Relaxed structures from a DFT study of CCHC(CC)CHCHCC adsorbed on Ru(0001) precovered with 9.8 O per nm²

They can include metastable forms and reference structures, such as a clean host or a free molecule. Learned potentials proposed many of the starting structures, and made any amorphous part.

A slab (C9H3O10Ru64), relaxed in rev-vdW-DF2 with the first 32 atoms held:
86
Lattice="10.8425 0 0 -5.4212 9.3898 0 0 0 25" pbc="T T F"
Ru 0 1.565 6
Ru 2.711 1.565 6
Ru 5.421 1.565 6
Ru 8.132 1.565 6
Ru -1.355 3.912 6
Ru 1.355 3.912 6
Ru 4.066 3.912 6
Ru 6.777 3.912 6
Ru -2.711 6.26 6
Ru 0 6.26 6
Ru 2.711 6.26 6
Ru 5.421 6.26 6
Ru -4.066 8.607 6
Ru -1.355 8.607 6
Ru 1.355 8.607 6
Ru 4.066 8.607 6
Ru 1.355 0.783 8.138
Ru 4.066 0.783 8.138
Ru 6.777 0.783 8.138
Ru 9.487 0.783 8.138
Ru 0 3.13 8.138
Ru 2.711 3.13 8.138
Ru 5.421 3.13 8.138
Ru 8.132 3.13 8.138
Ru -1.355 5.477 8.138
Ru 1.355 5.477 8.138
Ru 4.066 5.477 8.138
Ru 6.777 5.477 8.138
Ru -2.711 7.825 8.138
Ru 0 7.825 8.138
Ru 2.711 7.825 8.138
Ru 5.421 7.825 8.138
Ru 5.378 1.575 10.205
Ru 1.337 3.898 10.246
Ru 2.708 6.227 10.227
Ru 1.353 8.596 10.226
Ru 4.083 8.618 10.247
Ru -0.001 1.564 10.257
Ru 2.705 1.557 10.28
Ru 8.15 1.567 10.287
Ru -1.333 3.901 10.259
Ru 4.078 3.907 10.265
Ru 6.756 3.904 10.26
Ru 5.417 6.25 10.266
Ru -2.707 6.276 10.277
Ru -0.014 6.275 10.279
Ru -4.051 8.609 10.288
Ru -1.367 8.608 10.264
Ru 6.786 0.788 12.341
Ru 2.708 7.784 12.282
Ru 8.153 3.114 12.407
Ru 1.375 5.447 12.379
Ru 9.357 0.713 12.53
Ru 1.313 0.773 12.481
Ru 4.085 0.767 12.499
Ru -0.033 3.088 12.483
Ru 2.707 3.13 12.458
Ru 5.459 3.104 12.482
Ru 4.022 5.53 12.471
Ru -2.669 7.812 12.518
Ru 5.354 7.812 12.457
Ru -1.311 5.475 12.553
Ru 6.802 5.462 12.569
Ru 0.108 7.838 12.569
O -0.107 1.487 13.695
O 5.5 1.524 13.684
O 2.692 1.561 13.687
O -1.38 3.833 13.711
O 6.841 3.807 13.702
O 1.37 3.923 13.678
O 4.06 3.938 13.652
C 5.463 6.238 13.746
O -4.113 8.592 13.662
O -1.307 8.615 13.743
C 2.498 9.293 13.748
O -2.664 6.267 13.758
C 0.08 6.268 13.759
C 1.695 8.213 14.103
C 4.431 6.801 14.361
C 0.622 6.309 15.074
C 1.603 7.276 15.204
C 3.99 7.041 15.698
H 0.476 5.498 15.791
C 2.709 7.191 16.136
H 4.786 6.952 16.445
H 2.514 7.149 17.21

A slab (C9H3O10Ru64), relaxed in rev-vdW-DF2 with the first 32 atoms held:
86
Lattice="10.8425 0 0 -5.4212 9.3898 0 0 0 25" pbc="T T F"
Ru 0 1.565 6
Ru 2.711 1.565 6
Ru 5.421 1.565 6
Ru 8.132 1.565 6
Ru -1.355 3.912 6
Ru 1.355 3.912 6
Ru 4.066 3.912 6
Ru 6.777 3.912 6
Ru -2.711 6.26 6
Ru 0 6.26 6
Ru 2.711 6.26 6
Ru 5.421 6.26 6
Ru -4.066 8.607 6
Ru -1.355 8.607 6
Ru 1.355 8.607 6
Ru 4.066 8.607 6
Ru 1.355 0.783 8.138
Ru 4.066 0.783 8.138
Ru 6.777 0.783 8.138
Ru 9.487 0.783 8.138
Ru 0 3.13 8.138
Ru 2.711 3.13 8.138
Ru 5.421 3.13 8.138
Ru 8.132 3.13 8.138
Ru -1.355 5.477 8.138
Ru 1.355 5.477 8.138
Ru 4.066 5.477 8.138
Ru 6.777 5.477 8.138
Ru -2.711 7.825 8.138
Ru 0 7.825 8.138
Ru 2.711 7.825 8.138
Ru 5.421 7.825 8.138
Ru 2.706 1.58 10.247
Ru 4.054 3.921 10.249
Ru 6.773 3.927 10.239
Ru 1.35 8.582 10.238
Ru 8.133 1.541 10.284
Ru -0.005 1.575 10.261
Ru 5.422 1.573 10.271
Ru -1.333 3.925 10.262
Ru 1.353 3.919 10.254
Ru -2.713 6.264 10.267
Ru 0.002 6.266 10.264
Ru 2.7 6.275 10.254
Ru 5.418 6.258 10.282
Ru -4.064 8.61 10.277
Ru -1.347 8.598 10.265
Ru 4.053 8.603 10.26
Ru 5.451 3.186 12.343
Ru 4.068 0.834 12.391
Ru 9.495 0.803 12.423
Ru 2.766 3.137 12.411
Ru 8.079 3.112 12.426
Ru 4.09 5.438 12.415
Ru 6.755 5.455 12.441
Ru 1.365 0.796 12.511
Ru 6.75 0.835 12.456
Ru -0.012 3.119 12.506
Ru -1.349 5.471 12.459
Ru 1.36 5.465 12.459
Ru -2.713 7.848 12.476
Ru 5.415 7.809 12.534
Ru 0.001 7.86 12.476
Ru 2.71 7.866 12.472
O 2.74 6.221 13.643
O -0.045 1.556 13.722
O 2.83 1.641 13.692
C -1.415 3.839 13.721
O 1.438 3.899 13.675
O -2.733 6.24 13.652
O 0.009 6.27 13.69
O -4.052 8.611 13.723
O -1.331 8.696 13.664
O 1.357 8.679 13.684
O 4.027 8.681 13.693
C 6.631 2.245 13.818
C 5.352 6.143 13.871
C 7.04 3.39 14.322
C -1.69 4.013 15.099
C 5.577 5.81 15.085
C 7.79 4.014 15.395
H -0.917 4.317 15.812
C 6.036 5.466 16.329
C 7.173 4.683 16.491
H 5.58 5.939 17.205
H 7.693 4.705 17.452

A slab (C9H3O10Ru64), relaxed in rev-vdW-DF2 with the first 32 atoms held:
86
Lattice="10.8425 0 0 -5.4212 9.3898 0 0 0 25" pbc="T T F"
Ru 0 1.565 6
Ru 2.711 1.565 6
Ru 5.421 1.565 6
Ru 8.132 1.565 6
Ru -1.355 3.912 6
Ru 1.355 3.912 6
Ru 4.066 3.912 6
Ru 6.777 3.912 6
Ru -2.711 6.26 6
Ru 0 6.26 6
Ru 2.711 6.26 6
Ru 5.421 6.26 6
Ru -4.066 8.607 6
Ru -1.355 8.607 6
Ru 1.355 8.607 6
Ru 4.066 8.607 6
Ru 1.355 0.783 8.138
Ru 4.066 0.783 8.138
Ru 6.777 0.783 8.138
Ru 9.487 0.783 8.138
Ru 0 3.13 8.138
Ru 2.711 3.13 8.138
Ru 5.421 3.13 8.138
Ru 8.132 3.13 8.138
Ru -1.355 5.477 8.138
Ru 1.355 5.477 8.138
Ru 4.066 5.477 8.138
Ru 6.777 5.477 8.138
Ru -2.711 7.825 8.138
Ru 0 7.825 8.138
Ru 2.711 7.825 8.138
Ru 5.421 7.825 8.138
Ru 2.715 1.576 10.244
Ru 4.054 3.929 10.247
Ru 2.691 6.28 10.248
Ru 1.361 8.577 10.231
Ru 4.042 8.603 10.248
Ru -0.007 1.572 10.262
Ru 5.417 1.574 10.27
Ru 8.136 1.561 10.287
Ru -1.342 3.926 10.271
Ru 1.354 3.926 10.259
Ru 6.776 3.913 10.268
Ru -2.703 6.265 10.268
Ru 0.003 6.263 10.271
Ru 5.419 6.251 10.291
Ru -4.048 8.607 10.268
Ru -1.355 8.597 10.267
Ru 4.064 0.823 12.395
Ru 6.763 0.816 12.407
Ru 9.51 0.807 12.428
Ru 2.765 3.108 12.398
Ru 5.423 3.15 12.408
Ru 4.145 5.445 12.411
Ru 6.721 5.465 12.434
Ru 5.435 7.826 12.405
Ru 1.38 0.795 12.521
Ru 0.011 3.126 12.5
Ru 8.13 3.096 12.521
Ru -1.338 5.476 12.493
Ru 1.387 5.476 12.469
Ru -2.72 7.817 12.472
Ru 0.013 7.861 12.477
Ru 2.742 7.854 12.462
O 2.815 6.235 13.638
O -0.029 1.56 13.722
O 2.831 1.626 13.712
O 1.466 3.899 13.666
O -2.784 6.22 13.671
O 0.034 6.288 13.705
O -4.09 8.548 13.691
O 4.099 8.629 13.651
O -1.335 8.681 13.663
O 1.388 8.684 13.671
C 6.613 2.229 13.798
C -1.332 3.901 13.755
C 5.3 4.757 13.961
C 7.482 2.895 14.527
C -1.487 4.042 15.159
C 5.532 4.686 15.208
C 8.092 3.613 15.567
H -0.756 4.563 15.782
C 6.026 4.51 16.492
C 7.309 4.05 16.708
H 5.414 4.834 17.34
H 7.756 4.111 17.701

A slab (C9H3O10Ru64), relaxed in rev-vdW-DF2 with the first 32 atoms held:
86
Lattice="10.8425 0 0 -5.4212 9.3898 0 0 0 25" pbc="T T F"
Ru 0 1.565 6
Ru 2.711 1.565 6
Ru 5.421 1.565 6
Ru 8.132 1.565 6
Ru -1.355 3.912 6
Ru 1.355 3.912 6
Ru 4.066 3.912 6
Ru 6.777 3.912 6
Ru -2.711 6.26 6
Ru 0 6.26 6
Ru 2.711 6.26 6
Ru 5.421 6.26 6
Ru -4.066 8.607 6
Ru -1.355 8.607 6
Ru 1.355 8.607 6
Ru 4.066 8.607 6
Ru 1.355 0.783 8.138
Ru 4.066 0.783 8.138
Ru 6.777 0.783 8.138
Ru 9.487 0.783 8.138
Ru 0 3.13 8.138
Ru 2.711 3.13 8.138
Ru 5.421 3.13 8.138
Ru 8.132 3.13 8.138
Ru -1.355 5.477 8.138
Ru 1.355 5.477 8.138
Ru 4.066 5.477 8.138
Ru 6.777 5.477 8.138
Ru -2.711 7.825 8.138
Ru 0 7.825 8.138
Ru 2.711 7.825 8.138
Ru 5.421 7.825 8.138
Ru -1.356 3.92 10.25
Ru 5.413 6.269 10.235
Ru 1.339 8.578 10.224
Ru 0.001 1.554 10.266
Ru 2.709 1.552 10.261
Ru 5.402 1.558 10.259
Ru 8.133 1.571 10.266
Ru 1.356 3.906 10.277
Ru 4.043 3.925 10.255
Ru 6.765 3.926 10.294
Ru -2.694 6.261 10.26
Ru -0.015 6.264 10.273
Ru 2.718 6.257 10.274
Ru -4.076 8.618 10.285
Ru -1.351 8.599 10.275
Ru 4.069 8.614 10.259
Ru 6.797 0.767 12.418
Ru 0.033 3.112 12.41
Ru 8.114 3.151 12.412
Ru 1.414 5.446 12.362
Ru 4.037 5.472 12.43
Ru 6.788 5.471 12.394
Ru 2.739 7.801 12.415
Ru 1.346 0.818 12.492
Ru 2.679 3.181 12.451
Ru 5.435 3.165 12.454
Ru -1.347 5.462 12.464
Ru -2.701 7.802 12.493
Ru 0.019 7.806 12.484
Ru 5.396 7.814 12.477
Ru 4.056 0.768 12.552
Ru 9.476 0.792 12.621
O -1.302 3.899 13.641
O 2.669 1.642 13.72
C 5.462 1.569 13.654
O -2.732 6.18 13.698
O 0.148 6.156 13.657
O 5.415 6.202 13.666
O 1.406 8.545 13.67
O 4.038 8.506 13.744
O -4.07 8.604 13.677
O -1.348 8.553 13.737
O 0.056 1.646 13.753
C 8.049 1.622 13.755
C 3.951 4.002 13.763
C 5.995 2.5 14.555
C 7.433 2.374 14.791
C 4.263 4.082 15.153
C 5.441 3.449 15.512
H 3.697 4.746 15.812
C 7.702 3.137 15.973
H 8.684 3.276 16.418
C 6.521 3.735 16.416
H 6.459 4.43 17.252

A slab (O10Ru64), relaxed in rev-vdW-DF2 with the first 32 atoms held:
74
Lattice="10.8425 0 0 -5.4212 9.3898 0 0 0 25" pbc="T T F"
Ru 0 1.565 6
Ru 2.711 1.565 6
Ru 5.421 1.565 6
Ru 8.132 1.565 6
Ru -1.355 3.912 6
Ru 1.355 3.912 6
Ru 4.066 3.912 6
Ru 6.777 3.912 6
Ru -2.711 6.26 6
Ru 0 6.26 6
Ru 2.711 6.26 6
Ru 5.421 6.26 6
Ru -4.066 8.607 6
Ru -1.355 8.607 6
Ru 1.355 8.607 6
Ru 4.066 8.607 6
Ru 1.355 0.783 8.138
Ru 4.066 0.783 8.138
Ru 6.777 0.783 8.138
Ru 9.487 0.783 8.138
Ru 0 3.13 8.138
Ru 2.711 3.13 8.138
Ru 5.421 3.13 8.138
Ru 8.132 3.13 8.138
Ru -1.355 5.477 8.138
Ru 1.355 5.477 8.138
Ru 4.066 5.477 8.138
Ru 6.777 5.477 8.138
Ru -2.711 7.825 8.138
Ru 0 7.825 8.138
Ru 2.711 7.825 8.138
Ru 5.421 7.825 8.138
Ru 0.006 1.568 10.27
Ru 2.708 1.567 10.296
Ru 5.408 1.57 10.274
Ru 8.128 1.566 10.279
Ru -1.345 3.906 10.252
Ru 1.356 3.906 10.27
Ru 4.062 3.903 10.272
Ru 6.763 3.908 10.256
Ru -2.714 6.273 10.256
Ru -0.004 6.264 10.279
Ru 2.707 6.276 10.259
Ru 5.417 6.262 10.276
Ru -4.06 8.615 10.272
Ru -1.366 8.616 10.273
Ru 1.366 8.601 10.258
Ru 4.051 8.603 10.259
Ru 2.709 7.826 12.335
Ru 6.857 0.74 12.376
Ru 9.409 0.745 12.374
Ru 8.134 3.111 12.409
Ru -1.339 5.485 12.41
Ru 6.758 5.488 12.41
Ru 1.348 5.561 12.373
Ru 4.069 5.57 12.375
Ru 0.079 7.775 12.378
Ru 5.342 7.775 12.374
Ru 1.344 0.776 12.494
Ru 4.077 0.776 12.495
Ru -0.022 3.143 12.46
Ru 2.71 3.143 12.494
Ru 5.441 3.143 12.463
Ru -2.713 7.801 12.463
O -0.141 1.492 13.644
O 5.567 1.491 13.641
O 6.794 3.922 13.646
O 1.348 4.07 13.645
O 4.075 4.077 13.641
O -2.712 6.24 13.646
O -4.204 8.517 13.641
O -1.219 8.517 13.64
O 2.712 1.564 13.735
O -1.368 3.92 13.65
